Relaxed structures from a DFT study of the Os2Al3-type Ru2Al3(110) / 8 Cl atoms per nm² / Os2Al3-type Ru2Al3(110) junction

They can include metastable forms and reference structures, such as a clean host or a free molecule. Learned potentials proposed many of the starting structures, and made any amorphous part.

The stack (Al60Cl5Ru40), relaxed in r2SCAN under constraints:
105
Lattice="7.4671 0 0 2.5361 8.3256 0 0 0 38" pbc="T T F"
Ru 6.021 0.44 6.5
Al 3.284 1.274 6.5
Al 0.634 2.081 6.5
Al 5.451 2.888 6.5
Ru 2.714 3.722 6.5
Ru 7.289 4.603 6.5
Al 4.552 5.437 6.5
Al 1.902 6.244 6.5
Al 6.719 7.051 6.5
Ru 3.982 7.885 6.5
Al 0 0 8.676
Al 4.817 0.807 8.676
Ru 2.08 1.641 8.676
Ru 6.655 2.522 8.676
Al 3.918 3.356 8.676
Al 1.268 4.163 8.676
Al 6.085 4.97 8.676
Ru 3.348 5.804 8.676
Ru 7.923 6.685 8.676
Al 5.186 7.519 8.676
Ru 6.022 0.44 10.847
Al 3.284 1.275 10.839
Al 0.635 2.081 10.848
Al 5.452 2.889 10.839
Ru 2.715 3.722 10.85
Ru 7.291 4.603 10.845
Al 4.552 5.437 10.834
Al 1.902 6.244 10.845
Al 6.72 7.052 10.831
Ru 3.98 7.886 10.845
Al 4.816 0.812 13.019
Ru 2.095 1.635 13.016
Ru 6.645 2.524 13.011
Al 3.921 3.354 13.019
Al 6.087 4.968 13.005
Ru 3.365 5.801 13.007
Ru 7.905 6.693 13.004
Al 5.192 7.518 13.004
Al 0.005 0.004 13.068
Al 1.267 4.158 13.064
Al 9.361 6.236 15.04
Al 0.637 2.091 15.077
Ru 5.985 0.443 15.229
Al 3.32 1.263 15.202
Al 5.416 2.893 15.197
Ru 2.758 3.709 15.226
Ru 7.236 4.627 15.23
Al 4.614 5.406 15.176
Al 6.66 7.076 15.184
Ru 4.028 7.859 15.236
Cl 3.888 7.473 17.603
Cl 5.527 0.448 17.66
Cl 3.389 4.008 17.667
Cl 7.101 5.273 17.674
Cl 0.736 2.348 18.323
Ru 2.531 2.992 19.91
Ru 7.089 3.886 19.912
Al 4.426 4.666 19.907
Al 6.452 6.332 19.938
Al 3.167 0.526 20.019
Al 5.203 2.17 19.95
Ru 3.851 7.108 19.981
Ru 8.31 8.016 20.016
Al 0.391 1.155 20.21
Al 1.73 5.572 20.166
Al 3.727 2.61 22.144
Al 1.076 3.431 22.113
Al 5.887 4.228 22.141
Ru 3.204 5.046 22.149
Al 4.625 0.073 22.192
Ru 1.904 0.908 22.169
Ru 6.446 1.803 22.153
Ru 7.699 5.95 22.162
Al 5.019 6.775 22.18
Al 2.344 7.556 22.159
Al 0.443 1.347 24.331
Al 5.257 2.153 24.343
Ru 2.529 2.983 24.328
Ru 7.097 3.862 24.329
Al 4.367 4.698 24.341
Al 1.715 5.5 24.319
Al 6.534 6.31 24.349
Ru 3.794 7.145 24.334
Ru 8.371 8.03 24.337
Al 3.094 0.535 24.351
Al 4.629 0.067 26.504
Ru 1.892 0.901 26.504
Ru 6.466 1.782 26.504
Al 3.729 2.616 26.504
Al 1.079 3.423 26.504
Al 5.897 4.23 26.504
Ru 3.16 5.064 26.504
Ru 7.734 5.945 26.504
Al 4.997 6.778 26.504
Al 2.348 7.585 26.504
Al 3.095 0.534 28.68
Al 0.445 1.341 28.68
Al 5.263 2.148 28.68
Ru 2.526 2.982 28.68
Ru 7.1 3.863 28.68
Al 4.363 4.697 28.68
Al 1.714 5.504 28.68
Al 6.531 6.311 28.68
Ru 3.794 7.145 28.68
Ru 8.368 8.026 28.68

The stack (Al60Cl5Ru40), relaxed in r2SCAN under constraints:
105
Lattice="7.4671 0 0 2.5361 8.3256 0 0 0 38" pbc="T T F"
Ru 6.021 0.44 6.5
Al 3.284 1.274 6.5
Al 0.634 2.081 6.5
Al 5.451 2.888 6.5
Ru 2.714 3.722 6.5
Ru 7.289 4.603 6.5
Al 4.552 5.437 6.5
Al 1.902 6.244 6.5
Al 6.719 7.051 6.5
Ru 3.982 7.885 6.5
Al 0 0 8.676
Al 4.817 0.807 8.676
Ru 2.08 1.641 8.676
Ru 6.655 2.522 8.676
Al 3.918 3.356 8.676
Al 1.268 4.163 8.676
Al 6.085 4.97 8.676
Ru 3.348 5.804 8.676
Ru 7.923 6.685 8.676
Al 5.186 7.519 8.676
Ru 6.023 0.439 10.846
Al 3.286 1.274 10.831
Al 0.634 2.081 10.843
Al 5.452 2.889 10.832
Ru 2.71 3.725 10.844
Ru 7.289 4.603 10.848
Al 4.551 5.438 10.837
Al 6.718 7.051 10.84
Ru 3.984 7.885 10.85
Al 1.902 6.245 10.851
Al 4.817 0.807 13.004
Ru 2.097 1.637 12.999
Ru 6.64 2.531 13.006
Al 3.918 3.357 12.999
Al 6.076 4.974 13.018
Ru 3.366 5.8 13.016
Ru 7.905 6.685 13.019
Al 5.191 7.518 13.025
Al 8.736 4.169 13.07
Al 10.001 8.32 13.062
Al 0.641 2.069 15.034
Al 1.904 6.254 15.072
Ru 5.963 0.463 15.225
Al 3.34 1.242 15.171
Al 5.385 2.912 15.168
Ru 2.771 3.696 15.224
Ru 7.251 4.601 15.242
Al 4.598 5.44 15.215
Al 6.683 7.049 15.218
Ru 4.016 7.882 15.232
Cl 3.171 3.513 17.648
Cl 7.241 4.09 17.584
Cl 1.936 0.065 17.669
Cl 5.732 1.044 17.664
Cl 1.996 6.498 18.305
Al 3.129 0.5 19.886
Al 5.16 2.161 19.935
Al 4.408 4.685 19.934
Ru 3.767 7.16 19.89
Ru 8.327 8.037 19.889
Ru 2.556 2.932 19.993
Ru 7.014 3.858 19.954
Al 6.431 6.332 19.95
Al 0.445 1.404 20.148
Al 1.628 5.314 20.19
Al 4.59 0.061 22.119
Ru 1.903 0.878 22.132
Ru 6.405 1.785 22.138
Al 1.044 3.392 22.135
Ru 3.154 5.068 22.136
Ru 7.681 5.956 22.128
Al 4.963 6.773 22.129
Al 2.319 7.586 22.091
Al 3.717 2.608 22.162
Al 5.85 4.233 22.153
Al 3.071 0.53 24.319
Al 0.419 1.332 24.298
Al 5.237 2.143 24.326
Ru 2.497 2.98 24.312
Ru 7.071 3.862 24.309
Al 4.334 4.693 24.325
Al 1.684 5.503 24.302
Al 6.498 6.31 24.321
Ru 3.768 7.14 24.308
Ru 8.337 8.02 24.303
Al 4.601 0.062 26.48
Ru 1.863 0.896 26.48
Ru 6.438 1.777 26.48
Al 3.701 2.611 26.48
Al 1.051 3.418 26.48
Al 5.869 4.225 26.48
Ru 3.131 5.059 26.48
Ru 7.706 5.94 26.48
Al 4.969 6.773 26.48
Al 2.319 7.581 26.48
Al 3.067 0.529 28.656
Al 0.417 1.336 28.656
Al 5.235 2.143 28.656
Ru 2.497 2.977 28.656
Ru 7.072 3.858 28.656
Al 4.335 4.692 28.656
Al 1.685 5.499 28.656
Al 6.503 6.306 28.656
Ru 3.765 7.14 28.656
Ru 8.34 8.021 28.656

The stack (Al60Cl5Ru40), relaxed in r2SCAN under constraints:
105
Lattice="7.4671 0 0 2.5361 8.3256 0 0 0 38" pbc="T T F"
Ru 6.021 0.44 6.5
Al 3.284 1.274 6.5
Al 0.634 2.081 6.5
Al 5.451 2.888 6.5
Ru 2.714 3.722 6.5
Ru 7.289 4.603 6.5
Al 4.552 5.437 6.5
Al 1.902 6.244 6.5
Al 6.719 7.051 6.5
Ru 3.982 7.885 6.5
Al 0 0 8.676
Al 4.817 0.807 8.676
Ru 2.08 1.641 8.676
Ru 6.655 2.522 8.676
Al 3.918 3.356 8.676
Al 1.268 4.163 8.676
Al 6.085 4.97 8.676
Ru 3.348 5.804 8.676
Ru 7.923 6.685 8.676
Al 5.186 7.519 8.676
Ru 6.021 0.445 10.84
Al 3.284 1.276 10.839
Al 5.455 2.892 10.833
Ru 2.716 3.723 10.848
Ru 7.289 4.603 10.843
Al 4.553 5.438 10.84
Al 6.714 7.051 10.836
Al 0.638 2.08 10.852
Al 1.904 6.245 10.853
Ru 3.989 7.884 10.852
Al 4.818 0.809 13.01
Ru 2.098 1.625 13.031
Ru 6.648 2.535 13.008
Al 3.924 3.349 12.999
Al 1.275 4.182 13.046
Al 6.069 4.979 13.02
Ru 3.389 5.796 13.033
Ru 7.899 6.688 12.993
Al 5.19 7.522 13.048
Al 2.539 8.314 13.027
Al 0.689 2.248 15.029
Al 1.884 6.185 15.044
Ru 6.064 0.384 15.141
Al 3.365 1.244 15.235
Al 5.391 2.893 15.166
Ru 2.776 3.707 15.21
Ru 7.236 4.659 15.22
Al 6.723 7.094 15.214
Al 4.636 5.419 15.291
Ru 3.989 7.883 15.287
Cl 7.637 1.002 16.931
Cl 4.47 6.588 17.446
Cl 2.683 3.782 17.714
Cl 6.944 4.371 17.696
Cl 4.187 0.946 18.197
Al 1.014 0.689 19.919
Ru 2.929 2.396 19.852
Al 7.661 3.159 19.872
Al 2.283 4.87 19.87
Ru 4.174 6.557 19.944
Al 8.975 7.369 19.937
Ru 5.768 1.54 20.02
Ru 7.147 5.625 19.971
Al 5.016 4.062 20.141
Al 6.251 8.019 20.116
Ru 2.283 0.314 22.112
Al 7.028 1.12 22.138
Al 4.374 1.942 22.129
Al 1.716 2.742 22.087
Ru 6.489 3.557 22.148
Ru 3.522 4.469 22.121
Al 8.313 5.279 22.136
Al 5.65 6.084 22.112
Al 2.987 6.917 22.133
Ru 7.74 7.719 22.146
Al 1.099 0.658 24.307
Ru 5.829 1.489 24.311
Ru 2.927 2.377 24.294
Al 7.672 3.206 24.31
Al 5.016 4.014 24.292
Al 2.363 4.822 24.314
Ru 7.096 5.653 24.308
Ru 4.2 6.538 24.297
Al 8.933 7.367 24.314
Al 6.282 8.18 24.294
Ru 2.303 0.294 26.472
Al 7.033 1.128 26.472
Al 4.384 1.935 26.472
Al 1.734 2.742 26.472
Ru 6.464 3.576 26.472
Ru 3.571 4.457 26.472
Al 8.301 5.29 26.472
Al 5.652 6.098 26.472
Al 3.002 6.905 26.472
Ru 7.732 7.738 26.472
Al 1.1 0.66 28.648
Ru 5.83 1.494 28.648
Ru 2.937 2.375 28.648
Al 7.667 3.209 28.648
Al 5.018 4.016 28.648
Al 2.368 4.823 28.648
Ru 7.098 5.657 28.648
Ru 4.206 6.538 28.648
Al 8.935 7.372 28.648
Al 6.286 8.179 28.648

The stack (Al60Cl5Ru40), relaxed in r2SCAN under constraints:
105
Lattice="7.4671 0 0 2.5361 8.3256 0 0 0 38" pbc="T T F"
Ru 6.021 0.44 6.5
Al 3.284 1.274 6.5
Al 0.634 2.081 6.5
Al 5.451 2.888 6.5
Ru 2.714 3.722 6.5
Ru 7.289 4.603 6.5
Al 4.552 5.437 6.5
Al 1.902 6.244 6.5
Al 6.719 7.051 6.5
Ru 3.982 7.885 6.5
Al 0 0 8.676
Al 4.817 0.807 8.676
Ru 2.08 1.641 8.676
Ru 6.655 2.522 8.676
Al 3.918 3.356 8.676
Al 1.268 4.163 8.676
Al 6.085 4.97 8.676
Ru 3.348 5.804 8.676
Ru 7.923 6.685 8.676
Al 5.186 7.519 8.676
Ru 6.019 0.444 10.849
Al 3.284 1.273 10.825
Al 5.45 2.891 10.834
Ru 2.715 3.723 10.841
Al 4.556 5.437 10.84
Al 9.366 6.243 10.844
Al 6.72 7.05 10.841
Ru 3.979 7.886 10.842
Al 8.098 2.085 10.851
Ru 7.286 4.603 10.857
Al 7.458 0.001 13.043
Al 4.799 0.805 13.002
Ru 2.1 1.634 12.994
Ru 6.619 2.549 13.036
Al 3.926 3.364 13.001
Al 6.09 4.983 13.046
Ru 3.352 5.805 12.999
Ru 7.91 6.679 13.026
Al 5.176 7.513 13.011
Al 8.73 4.167 13.063
Al 0.649 2.085 15.001
Al 1.91 6.245 15.075
Ru 6.006 0.44 15.191
Al 3.325 1.239 15.199
Al 5.328 2.865 15.214
Ru 2.742 3.697 15.192
Al 4.543 5.441 15.186
Al 6.67 7.076 15.19
Ru 4.008 7.869 15.211
Ru 7.242 4.64 15.329
Cl 6.044 3.654 17.252
Cl 6.491 0.525 17.535
Cl 8.138 5.781 17.483
Cl 4.859 8.176 17.526
Cl 2.715 3.245 17.621
Ru 6.359 0.758 19.898
Al 3.734 1.575 19.948
Al 5.803 3.22 19.874
Ru 3.11 4.034 19.932
Ru 7.673 4.943 19.916
Al 4.973 5.712 19.939
Ru 4.408 8.172 19.943
Al 7.041 7.373 19.961
Al 1.006 2.367 20.104
Al 2.314 6.555 20.099
Al 0.386 0.313 22.086
Al 5.2 1.123 22.133
Ru 2.49 1.946 22.134
Ru 7.018 2.843 22.119
Al 4.325 3.667 22.112
Al 1.659 4.476 22.083
Al 6.478 5.289 22.118
Ru 3.758 6.106 22.145
Ru 8.301 7.01 22.133
Al 5.577 7.828 22.145
Ru 6.413 0.752 24.296
Al 3.674 1.585 24.309
Al 1.023 2.395 24.29
Al 5.842 3.199 24.303
Ru 3.109 4.03 24.296
Ru 7.681 4.915 24.293
Al 4.948 5.746 24.308
Al 2.296 6.552 24.297
Al 7.113 7.362 24.309
Ru 4.372 8.197 24.303
Al 0.393 0.311 26.467
Al 5.21 1.118 26.467
Ru 2.473 1.952 26.467
Ru 7.048 2.833 26.467
Al 4.311 3.667 26.467
Al 1.661 4.474 26.467
Al 6.478 5.281 26.467
Ru 3.741 6.115 26.467
Ru 8.316 6.996 26.467
Al 5.579 7.83 26.467
Ru 6.414 0.752 28.643
Al 3.677 1.585 28.643
Al 1.027 2.392 28.643
Al 5.844 3.2 28.643
Ru 3.107 4.033 28.643
Ru 7.682 4.914 28.643
Al 4.945 5.748 28.643
Al 2.295 6.555 28.643
Al 7.113 7.362 28.643
Ru 4.375 8.196 28.643

The stack (Al60Cl5Ru40), relaxed in r2SCAN under constraints:
105
Lattice="7.4671 0 0 2.5361 8.3256 0 0 0 38" pbc="T T F"
Ru 6.021 0.44 6.5
Al 3.284 1.274 6.5
Al 0.634 2.081 6.5
Al 5.451 2.888 6.5
Ru 2.714 3.722 6.5
Ru 7.289 4.603 6.5
Al 4.552 5.437 6.5
Al 1.902 6.244 6.5
Al 6.719 7.051 6.5
Ru 3.982 7.885 6.5
Al 0 0 8.676
Al 4.817 0.807 8.676
Ru 2.08 1.641 8.676
Ru 6.655 2.522 8.676
Al 3.918 3.356 8.676
Al 1.268 4.163 8.676
Al 6.085 4.97 8.676
Ru 3.348 5.804 8.676
Ru 7.923 6.685 8.676
Al 5.186 7.519 8.676
Ru 6.018 0.443 10.847
Al 3.284 1.273 10.846
Al 5.451 2.885 10.845
Ru 2.713 3.719 10.839
Ru 7.285 4.597 10.846
Al 4.553 5.436 10.836
Al 6.724 7.05 10.83
Ru 3.98 7.889 10.841
Al 8.099 2.081 10.857
Al 1.906 6.244 10.855
Al 4.804 0.813 13.033
Ru 2.09 1.641 13.022
Ru 6.633 2.514 13.034
Al 3.92 3.348 13.02
Al 8.736 4.178 13.021
Al 6.069 4.97 13.026
Ru 3.391 5.795 13.011
Ru 7.897 6.697 13
Al 5.207 7.525 12.992
Al 9.994 8.309 13.038
Al 1.937 6.317 15.048
Al 0.586 1.874 15.094
Ru 7.34 4.625 15.147
Ru 5.953 0.424 15.242
Al 5.387 2.92 15.231
Ru 2.673 3.774 15.154
Al 6.635 7.038 15.223
Ru 4.078 7.857 15.221
Al 3.337 1.272 15.252
Al 4.602 5.403 15.282
Cl 8.43 3.29 16.928
Al 4.217 8.286 17.644
Cl 5.909 0.338 17.779
Cl 2.595 5.683 18.113
Cl 4.654 3.144 18.313
Cl 6.885 5.708 18.67
Al 6.823 1.236 19.938
Ru 1.859 0.403 20.037
Al 1.347 2.957 19.976
Ru 3.429 4.465 20.021
Al 2.578 6.958 19.998
Ru 7.459 7.764 19.986
Al 3.979 1.824 20.142
Ru 6.254 3.751 20.094
Al 5.266 6.349 20.203
Al 1.949 4.91 22.014
Ru 5.529 1.568 22.145
Al 0.731 0.751 22.219
Ru 2.593 2.477 22.189
Al 7.341 3.289 22.228
Al 4.7 4.093 22.226
Ru 6.754 5.75 22.196
Ru 3.781 6.609 22.203
Al 8.582 7.448 22.177
Al 5.948 8.26 22.195
Al 4.04 2.029 24.342
Ru 3.195 4.554 24.338
Al 7.97 5.374 24.336
Al 5.312 6.177 24.334
Ru 1.955 0.373 24.36
Al 6.677 1.218 24.365
Al 1.396 2.821 24.37
Ru 6.115 3.658 24.369
Al 2.644 6.999 24.376
Ru 7.388 7.834 24.361
Al 0.754 0.749 26.526
Ru 5.484 1.583 26.526
Ru 2.592 2.464 26.526
Al 7.322 3.298 26.526
Al 4.672 4.105 26.526
Al 2.022 4.912 26.526
Ru 6.752 5.746 26.526
Ru 3.86 6.627 26.526
Al 8.59 7.461 26.526
Al 5.94 8.268 26.526
Ru 1.958 0.383 28.702
Al 6.688 1.217 28.702
Al 4.038 2.024 28.702
Al 1.388 2.831 28.702
Ru 6.118 3.665 28.702
Ru 3.226 4.546 28.702
Al 7.956 5.379 28.702
Al 5.306 6.187 28.702
Al 2.656 6.994 28.702
Ru 7.386 7.827 28.702

The stack (Al60Cl5Ru40), relaxed in r2SCAN under constraints:
105
Lattice="7.4671 0 0 2.5361 8.3256 0 0 0 38" pbc="T T F"
Ru 6.021 0.44 6.5
Al 3.284 1.274 6.5
Al 0.634 2.081 6.5
Al 5.451 2.888 6.5
Ru 2.714 3.722 6.5
Ru 7.289 4.603 6.5
Al 4.552 5.437 6.5
Al 1.902 6.244 6.5
Al 6.719 7.051 6.5
Ru 3.982 7.885 6.5
Al 0 0 8.676
Al 4.817 0.807 8.676
Ru 2.08 1.641 8.676
Ru 6.655 2.522 8.676
Al 3.918 3.356 8.676
Al 1.268 4.163 8.676
Al 6.085 4.97 8.676
Ru 3.348 5.804 8.676
Ru 7.923 6.685 8.676
Al 5.186 7.519 8.676
Ru 6.021 0.444 10.846
Al 3.285 1.274 10.843
Al 0.636 2.081 10.848
Al 5.454 2.886 10.84
Ru 2.71 3.724 10.839
Ru 7.288 4.595 10.847
Al 4.552 5.434 10.839
Al 6.727 7.047 10.836
Ru 3.979 7.886 10.841
Al 1.902 6.242 10.853
Al 4.804 0.808 13.028
Ru 2.092 1.648 13.01
Ru 6.646 2.517 13.025
Al 3.915 3.355 12.999
Al 6.072 4.974 13.024
Ru 3.376 5.796 13.018
Ru 7.908 6.683 13.005
Al 5.193 7.526 12.99
Al 9.982 8.322 13.031
Al 1.283 4.172 13.056
Al 0.628 1.989 15.107
Ru 7.323 4.617 15.146
Al 1.939 6.267 15.11
Ru 5.933 0.417 15.218
Al 3.31 1.22 15.231
Al 5.375 2.914 15.153
Ru 2.816 3.701 15.23
Al 6.64 7.034 15.188
Ru 3.984 7.9 15.185
Al 4.591 5.464 15.284
Cl 7.346 3.188 17.145
Al 1.172 0.024 17.559
Cl 5.056 0.508 17.679
Cl 3.413 3.316 17.813
Cl 9.001 5.803 18.012
Cl 5.913 5.731 18.556
Al 5.887 1.317 19.814
Al 7.903 2.994 19.772
Ru 2.483 4.527 19.813
Al 9.137 7.086 19.85
Ru 6.517 7.851 19.849
Ru 0.974 0.476 19.927
Ru 5.197 3.788 19.918
Al 3.08 1.943 19.98
Al 4.324 6.42 20.065
Al 8.481 4.981 21.855
Al 2.482 0.015 22.048
Ru 4.591 1.634 22.004
Ru 1.646 2.558 22.022
Al 6.389 3.371 22.021
Ru 5.811 5.819 22.044
Ru 2.843 6.672 22.047
Al 7.647 7.512 22.021
Al 7.257 0.826 22.079
Al 3.748 4.166 22.066
Ru 1.018 0.442 24.203
Al 5.733 1.286 24.214
Al 3.098 2.101 24.183
Al 7.914 2.893 24.201
Ru 5.183 3.726 24.204
Ru 2.255 4.621 24.181
Al 7.033 5.44 24.179
Al 4.372 6.241 24.178
Al 9.171 7.065 24.221
Ru 6.447 7.896 24.203
Al 2.464 0.01 26.367
Al 7.281 0.817 26.367
Ru 4.544 1.651 26.367
Ru 1.652 2.532 26.367
Al 6.381 3.366 26.367
Al 3.732 4.173 26.367
Al 8.549 4.98 26.367
Ru 5.812 5.814 26.367
Ru 2.92 6.695 26.367
Al 7.649 7.529 26.367
Ru 1.018 0.451 28.543
Al 5.747 1.284 28.543
Al 3.098 2.091 28.543
Al 7.915 2.899 28.543
Ru 5.178 3.732 28.543
Ru 2.286 4.613 28.543
Al 7.015 5.447 28.543
Al 4.366 6.254 28.543
Al 9.183 7.061 28.543
Ru 6.446 7.895 28.543

The stack (Al60Cl5Ru40), relaxed in r2SCAN under constraints:
105
Lattice="7.4671 0 0 2.5361 8.3256 0 0 0 38" pbc="T T F"
Ru 6.021 0.44 6.5
Al 3.284 1.274 6.5
Al 0.634 2.081 6.5
Al 5.451 2.888 6.5
Ru 2.714 3.722 6.5
Ru 7.289 4.603 6.5
Al 4.552 5.437 6.5
Al 1.902 6.244 6.5
Al 6.719 7.051 6.5
Ru 3.982 7.885 6.5
Al 0 0 8.676
Al 4.817 0.807 8.676
Ru 2.08 1.641 8.676
Ru 6.655 2.522 8.676
Al 3.918 3.356 8.676
Al 1.268 4.163 8.676
Al 6.085 4.97 8.676
Ru 3.348 5.804 8.676
Ru 7.923 6.685 8.676
Al 5.186 7.519 8.676
Ru 6.023 0.439 10.845
Al 3.284 1.273 10.837
Al 0.634 2.082 10.844
Al 5.447 2.886 10.839
Ru 2.719 3.721 10.847
Ru 7.286 4.602 10.848
Al 4.554 5.436 10.84
Al 6.721 7.053 10.836
Ru 3.983 7.884 10.847
Al 1.905 6.241 10.85
Al 4.815 0.808 13.014
Ru 2.089 1.635 13.008
Ru 6.639 2.514 13.004
Al 3.918 3.351 13.027
Al 1.27 4.164 13.025
Al 6.088 4.967 13.018
Ru 3.373 5.797 13.023
Ru 7.913 6.697 13.004
Al 5.193 7.518 13.016
Al 9.998 8.323 13.064
Al 0.623 2.046 15.073
Ru 7.319 4.593 15.148
Al 1.91 6.269 15.071
Ru 5.937 0.462 15.233
Al 3.33 1.264 15.183
Al 5.429 2.923 15.199
Ru 2.717 3.716 15.233
Al 4.611 5.404 15.224
Al 6.665 7.03 15.196
Ru 4.016 7.874 15.225
Cl 5.068 0.775 17.667
Cl 3.166 3.645 17.716
Cl 4.353 7.847 17.716
Cl 7.725 2.394 18.251
Cl 8.996 6.338 18.261
Al 2.681 0.33 19.874
Al 4.719 1.988 19.92
Ru 2.073 2.795 19.872
Al 4.01 4.499 19.868
Al 6 6.115 19.935
Ru 3.308 6.961 19.881
Ru 7.84 7.851 19.881
Ru 6.615 3.683 20.021
Al 7.383 1.077 20.16
Al 8.639 5.205 20.193
Ru 1.425 0.71 22.092
Ru 5.928 1.584 22.129
Al 3.238 2.417 22.113
Al 8.04 3.222 22.139
Al 5.376 4.045 22.146
Ru 2.714 4.869 22.093
Ru 7.213 5.777 22.137
Al 4.504 6.596 22.106
Al 9.307 7.381 22.109
Al 6.652 8.203 22.111
Al 2.594 0.347 24.302
Al 7.409 1.151 24.287
Al 4.753 1.961 24.309
Ru 2.025 2.794 24.286
Ru 6.595 3.673 24.3
Al 3.858 4.51 24.311
Al 8.68 5.32 24.285
Al 6.022 6.127 24.311
Ru 3.294 6.959 24.284
Ru 7.86 7.839 24.298
Ru 1.386 0.716 26.466
Ru 5.961 1.597 26.466
Al 3.224 2.431 26.466
Al 8.041 3.238 26.466
Al 5.392 4.045 26.466
Ru 2.654 4.879 26.466
Ru 7.229 5.76 26.466
Al 4.492 6.594 26.466
Al 9.309 7.401 26.466
Al 6.66 8.208 26.466
Al 2.59 0.35 28.641
Al 7.407 1.157 28.641
Al 4.758 1.964 28.641
Ru 2.02 2.798 28.641
Ru 6.595 3.679 28.641
Al 3.858 4.513 28.641
Al 8.675 5.32 28.641
Al 6.026 6.127 28.641
Ru 3.288 6.961 28.641
Ru 7.863 7.842 28.641

The stack (Al57Cl5Ru38), relaxed in r2SCAN under constraints:
100
Lattice="7.4671 0 0 2.5361 8.3256 0 0 0 38" pbc="T T F"
Ru 6.021 0.44 6.5
Al 3.284 1.274 6.5
Al 0.634 2.081 6.5
Al 5.451 2.888 6.5
Ru 2.714 3.722 6.5
Ru 7.289 4.603 6.5
Al 4.552 5.437 6.5
Al 1.902 6.244 6.5
Al 6.719 7.051 6.5
Ru 3.982 7.885 6.5
Al 0 0 8.676
Al 4.817 0.807 8.676
Ru 2.08 1.641 8.676
Ru 6.655 2.522 8.676
Al 3.918 3.356 8.676
Al 1.268 4.163 8.676
Al 6.085 4.97 8.676
Ru 3.348 5.804 8.676
Ru 7.923 6.685 8.676
Al 5.186 7.519 8.676
Ru 6.017 0.439 10.848
Al 3.282 1.275 10.845
Al 5.451 2.886 10.848
Ru 7.29 4.6 10.843
Al 4.553 5.432 10.829
Al 1.902 6.241 10.847
Al 6.717 7.05 10.828
Ru 3.981 7.883 10.842
Al 8.098 2.082 10.852
Ru 2.717 3.72 10.851
Al 7.468 0.01 13.033
Al 4.816 0.81 13.031
Ru 2.087 1.645 13.014
Ru 6.635 2.528 13.03
Al 3.921 3.349 13.041
Al 6.085 4.968 13.003
Ru 3.372 5.787 13
Ru 7.899 6.688 12.997
Al 5.2 7.518 12.999
Al 8.731 4.158 13.071
Al 9.36 6.221 15.01
Al 8.095 2.079 15.111
Ru 6.009 0.435 15.192
Al 3.301 1.283 15.206
Ru 7.244 4.626 15.238
Al 4.622 5.383 15.173
Al 6.665 7.075 15.212
Ru 4.014 7.874 15.151
Al 5.404 2.883 15.253
Ru 2.729 3.728 15.266
Cl 4.217 6.892 17.469
Cl 7.498 8.107 17.488
Cl 2.829 3.806 17.827
Cl 7.097 4.748 17.759
Cl 7.761 1.46 18.191
Ru 3.232 5.688 19.372
Ru 7.77 6.622 19.41
Al 8.592 4.166 19.509
Al 5.309 7.149 19.515
Al 9.826 8.115 19.58
Al 3.282 1.167 21.414
Al 5.384 2.769 21.407
Al 4.573 5.274 21.433
Ru 2.671 3.626 21.496
Al 9.326 6.137 21.517
Ru 3.978 7.78 21.495
Ru 5.965 0.345 21.586
Al 8.055 1.975 21.592
Ru 7.223 4.484 21.555
Al 6.708 6.952 21.6
Al 4.738 0.705 23.702
Ru 2.049 1.518 23.69
Ru 6.578 2.421 23.708
Al 3.876 3.244 23.671
Al 8.684 4.029 23.653
Al 6.021 4.865 23.7
Ru 3.309 5.693 23.688
Ru 7.887 6.568 23.739
Al 5.125 7.405 23.707
Al 9.947 8.238 23.683
Ru 5.965 0.331 25.864
Al 3.227 1.165 25.864
Al 8.045 1.972 25.864
Al 5.395 2.779 25.864
Ru 2.658 3.613 25.864
Ru 7.233 4.494 25.864
Al 4.495 5.327 25.864
Al 9.313 6.135 25.864
Al 6.663 6.942 25.864
Ru 3.926 7.775 25.864
Al 4.761 0.697 28.04
Ru 2.024 1.531 28.04
Ru 6.599 2.412 28.04
Al 3.861 3.246 28.04
Al 8.679 4.053 28.04
Al 6.029 4.86 28.04
Ru 3.292 5.694 28.04
Ru 7.867 6.575 28.04
Al 5.129 7.409 28.04
Al 9.947 8.216 28.04
